Relaxed structures: Pt3Sn with Ni on 5 of 15 Pt sites and Pb on 2 of 5 Sn sites

The cell and atoms relaxed within their starting symmetry. The learned potential PET-MAD chose the sites of any additives.

The crystal (Ni5Pb2Pt10Sn3), relaxed in r2SCAN:
{"group": "C2/m", "cell": {"a": 16.792, "b": 5.598, "c": 6.854, "beta": 105.77}, "sites": [["Ni", "2d", 0, 0.5, 0.5], ["Ni", "4i", 0.0996, 0, 0.9031], ["Ni", "4i", 0.1982, 0.5, 0.296], ["Pb", "4i", 0.2006, 0, 0.3077], ["Pt", "4e", 0.25, 0.25, 0], ["Pt", "8j", 0.0467, 0.2514, 0.2015], ["Pt", "8j", 0.1448, 0.2509, 0.6067], ["Sn", "2c", 0, 0, 0.5], ["Sn", "4i", 0.101, 0.5, 0.9089]]}
